Relaxed crystal structures

AgCrVO4 (P4/nmm), relaxed in r2SCAN+U:
{"group": "P4/nmm", "origin": 2, "cell": {"a": 3.933, "c": 10.927}, "sites": [["Ag", "2a", 0.75, 0.25, 0], ["Cr", "2c", 0.25, 0.25, 0.2861], ["V", "2c", 0.25, 0.25, 0.6338], ["O", "2c", 0.25, 0.25, 0.1209], ["O", "2c", 0.25, 0.25, 0.4876], ["O", "4f", 0.75, 0.25, 0.314]]}

AgCrVO4 (Pnma), relaxed in r2SCAN+U:
{"group": "Pnma", "cell": {"a": 9.184, "b": 2.954, "c": 10.774}, "sites": [["Ag", "4c", 0.758, 0.25, 0.6565], ["V", "4c", 0.4096, 0.25, 0.1052], ["Cr", "4c", 0.4395, 0.25, 0.6098], ["O", "4c", 0.2132, 0.25, 0.135], ["O", "4c", 0.1051, 0.25, 0.4865], ["O", "4c", 0.5161, 0.25, 0.7904], ["O", "4c", 0.4279, 0.25, 0.427]]}

AgCrVO4 (P1), relaxed in r2SCAN+U:
{"group": "P1", "cell": {"a": 4.992, "b": 4.999, "c": 9.171, "alpha": 90.11, "beta": 105.4, "gamma": 119.5}, "sites": [["Ag", "1a", 0, 0, 0], ["Ag", "1a", 0.1094, 0.5263, 0.7182], ["Cr", "1a", 0.1779, 0.0721, 0.3644], ["Cr", "1a", 0.842, 0.3989, 0.354], ["V", "1a", 0.3756, 0.6736, 0.1527], ["V", "1a", 0.6461, 0.8065, 0.5655], ["O", "1a", 0.0917, 0.7057, 0.2372], ["O", "1a", 0.2265, 0.65, 0.963], ["O", "1a", 0.2468, 0.4432, 0.4902], ["O", "1a", 0.4177, 0.3523, 0.2306], ["O", "1a", 0.5925, 0.1225, 0.482], ["O", "1a", 0.7613, 0.9103, 0.7554], ["O", "1a", 0.7696, 0.0376, 0.229], ["O", "1a", 0.9311, 0.7746, 0.4865]]}

AgCrVO4 (Pmmn), relaxed in r2SCAN+U:
{"group": "Pmmn", "origin": 2, "cell": {"a": 5.635, "b": 5.931, "c": 21.432}, "sites": [["Ag", "4d", 0, 0, 0.5], ["Ag", "2b", 0.75, 0.25, 0.4078], ["Ag", "2a", 0.75, 0.75, 0.4118], ["Cr", "4e", 0.25, 0.0002, 0.0959], ["Cr", "4e", 0.75, 0.0026, 0.2862], ["V", "2b", 0.75, 0.25, 0.0415], ["V", "2a", 0.75, 0.75, 0.1488], ["V", "2a", 0.25, 0.25, 0.2339], ["V", "2b", 0.25, 0.75, 0.3468], ["O", "4e", 0.75, 0.027, -0.0047], ["O", "4f", 0.0146, 0.25, 0.0881], ["O", "4e", 0.75, 0.5268, 0.1951], ["O", "4f", 0.016, 0.75, 0.103], ["O", "4e", 0.25, 0.0272, 0.1875], ["O", "4f", 0.5131, 0.25, 0.2813], ["O", "4e", 0.25, 0.5256, 0.3913], ["O", "4f", 0.5247, 0.75, 0.3016]]}

AgCrVO4 (P-1), relaxed in r2SCAN+U:
{"group": "P-1", "cell": {"a": 5.139, "b": 5.858, "c": 6.373, "alpha": 88.95, "beta": 103.59, "gamma": 91.73}, "sites": [["Ag", "2i", 0.0072, 0.2504, 0.5025], ["Cr", "1a", 0, 0, 0], ["Cr", "1c", 0, 0.5, 0], ["V", "2i", 0.4964, 0.2508, 0.0142], ["O", "2i", 0.8802, 0.2436, 0.1659], ["O", "2i", 0.8779, 0.7432, 0.1606], ["O", "2i", 0.385, 0.0056, 0.1545], ["O", "2i", 0.3842, 0.5074, 0.1535]]}

AgCrVO4 (P-1), relaxed in r2SCAN+U:
{"group": "P-1", "cell": {"a": 4.973, "b": 4.977, "c": 26.871, "alpha": 89.89, "beta": 89.57, "gamma": 60.03}, "sites": [["Ag", "2i", 0.0064, 0.327, 0.0431], ["Ag", "2i", 0.3251, 0.6652, 0.0432], ["Ag", "2i", 0.3378, 0.9906, 0.9568], ["Cr", "2i", 0.0125, 0.9972, 0.2352], ["Cr", "2i", 0.3333, 0.3333, 0.5003], ["Cr", "2i", 0.3453, 0.33, 0.235], ["V", "2i", 0.0031, 0.9991, 0.4355], ["V", "2i", 0.3186, 0.3368, 0.8306], ["V", "2i", 0.3254, 0.3354, 0.7003], ["O", "2i", 0.0033, 0.3364, 0.4592], ["O", "2i", 0.0058, 0.9984, 0.3769], ["O", "2i", 0.0133, 0.6628, 0.2754], ["O", "2i", 0.0163, 0.3257, 0.1934], ["O", "2i", 0.3204, 0.9994, 0.8061], ["O", "2i", 0.3263, 0.335, 0.6418], ["O", "2i", 0.3256, 0.6723, 0.7243], ["O", "2i", 0.3354, 0.3339, 0.8936], ["O", "2i", 0.3365, 0.9991, 0.5408], ["O", "2i", 0.3384, 0.0027, 0.2758], ["O", "2i", 0.3389, 0.6611, 0.4592], ["O", "2i", 0.3436, 0.6625, 0.1943]]}

AgCrVO4 (Pma2), relaxed in r2SCAN+U:
{"group": "Pma2", "cell": {"a": 6.469, "b": 40.768, "c": 2.951}, "sites": [["Ag", "4d", 0.5151, 0.4099, 0], ["Ag", "2c", 0.25, 0.4553, 0.5], ["Ag", "2c", 0.75, 0.455, 0.5], ["Ag", "2b", 0, 0.5, 0], ["Cr", "2c", 0.25, 0.0382, -0.4981], ["Cr", "2c", 0.75, 0.1128, -0.4985], ["Cr", "2c", 0.25, 0.1901, -0.4976], ["Cr", "2c", 0.75, 0.2627, -0.4996], ["Cr", "2c", 0.25, 0.3444, -0.4991], ["V", "2c", 0.75, 0.0374, 0.1117], ["V", "2c", 0.25, 0.114, 0.1103], ["V", "2c", 0.75, 0.188, 0.1132], ["V", "2c", 0.25, 0.2669, 0.1049], ["V", "2c", 0.75, 0.3369, -0.0002], ["O", "4d", 0.5543, 0.0377, -0.4977], ["O", "4d", 0.0541, 0.1136, -0.4983], ["O", "4d", 0.5545, 0.1887, -0.4971], ["O", "4d", 0.0535, 0.2654, -0.4998], ["O", "4d", 0.5641, 0.3469, 0.4996], ["O", "2c", 0.25, 0.0067, 0.9974], ["O", "2c", 0.25, 0.0695, 0.9975], ["O", "2c", 0.75, 0.0817, 0.9973], ["O", "2c", 0.75, 0.1443, 0.9971], ["O", "2c", 0.25, 0.1581, 0.9976], ["O", "2c", 0.25, 0.2213, 0.9979], ["O", "2c", 0.75, 0.2325, 0.9969], ["O", "2c", 0.75, 0.2946, 1.0001], ["O", "2c", 0.25, 0.3105, 0.9959], ["O", "2c", 0.25, 0.3751, 1.0003]]}

AgCrVO4 (Pmma), relaxed in r2SCAN+U:
{"group": "Pmma", "cell": {"a": 6.319, "b": 2.883, "c": 9.048}, "sites": [["Ag", "2d", 0, 0.5, 0.5], ["Cr", "2e", 0.25, 0, 0.2015], ["V", "2f", 0.75, 0.5, 0.1432], ["O", "4i", 0.5625, 0, 0.1972], ["O", "2f", 0.25, 0.5, 0.048], ["O", "2f", 0.25, 0.5, 0.3446]]}

AgCrVO4 (P21/m), relaxed in r2SCAN+U:
{"group": "P2_1/m", "cell": {"a": 2.948, "b": 6.469, "c": 40.797, "beta": 90.05}, "sites": [["Ag", "2a", 0, 0, 0], ["Ag", "2e", 0.4994, 0.25, 0.9552], ["Ag", "2e", 0.5006, 0.25, 0.0451], ["Ag", "4f", 0.0012, 0.015, 0.0902], ["Cr", "2e", 0.4979, 0.25, 0.8442], ["Cr", "2e", 0.5024, 0.25, 0.3873], ["Cr", "2e", 0.5039, 0.25, 0.2375], ["Cr", "2e", 0.5035, 0.25, 0.5382], ["Cr", "2e", 0.5041, 0.25, 0.69], ["V", "2e", 0.0015, 0.25, 0.1633], ["V", "2e", 0.8871, 0.25, 0.3122], ["V", "2e", 0.8885, 0.25, 0.4626], ["V", "2e", 0.8909, 0.25, 0.6139], ["V", "2e", 0.8954, 0.25, 0.7667], ["O", "2e", 0.0027, 0.25, 0.2055], ["O", "2e", 0.0027, 0.25, 0.8104], ["O", "2e", 0.0048, 0.25, 0.3558], ["O", "2e", 0.0054, 0.25, 0.4183], ["O", "2e", 0.0056, 0.25, 0.2677], ["O", "2e", 0.0059, 0.25, 0.5067], ["O", "2e", 0.0065, 0.25, 0.5695], ["O", "2e", 0.0065, 0.25, 0.658], ["O", "2e", 0.006, 0.25, 0.7212], ["O", "2e", 0.9989, 0.25, 0.875], ["O", "4f", 0.4958, 0.0547, 0.3114], ["O", "4f", 0.4968, 0.0543, 0.4624], ["O", "4f", 0.4983, 0.0542, 0.6135], ["O", "4f", 0.4983, 0.0536, 0.7653], ["O", "4f", 0.499, 0.5641, 0.8468]]}

CrVO4 (Cmm2), relaxed in r2SCAN+U:
{"group": "Cmm2", "cell": {"a": 6.152, "b": 6.517, "c": 2.968}, "sites": [["Cr", "2a", 0, 0, 0], ["V", "2b", 0, 0.5, 0.3841], ["O", "4d", 0.208, 0, 0.5047], ["O", "4e", 0, 0.3039, 1.0006]]}

AgCrVO4 (P-1), relaxed in r2SCAN+U:
{"group": "P-1", "cell": {"a": 5.996, "b": 6.639, "c": 12.329, "alpha": 84.58, "beta": 83, "gamma": 76.89}, "sites": [["Ag", "2i", 0.063, 0.4611, 0.2863], ["Ag", "2i", 0.2501, 0.4996, 0.5001], ["Ag", "2i", 0.4367, 0.5381, 0.7143], ["Cr", "2i", 0.0945, 0.019, 0.6009], ["Cr", "2i", 0.2136, 0.9538, 0.1939], ["Cr", "2i", 0.4047, 0.9812, 0.3988], ["V", "2i", 0.0851, 0.6939, 0.9873], ["V", "2i", 0.2818, 0.056, 0.808], ["V", "2i", 0.4263, 0.3023, 0.0149], ["O", "2i", 0.0202, 0.1992, 0.7294], ["O", "2i", 0.0582, 0.8902, 0.8741], ["O", "2i", 0.1156, 0.4495, 0.0815], ["O", "2i", 0.1376, 0.127, 0.3207], ["O", "2i", 0.1728, 0.833, 0.4785], ["O", "2i", 0.221, 0.1998, 0.9283], ["O", "2i", 0.2867, 0.7921, 0.0672], ["O", "2i", 0.3283, 0.1666, 0.5215], ["O", "2i", 0.3596, 0.8759, 0.6852], ["O", "2i", 0.3814, 0.5515, 0.9176], ["O", "2i", 0.4398, 0.1116, 0.1275], ["O", "2i", 0.486, 0.8013, 0.2708]]}
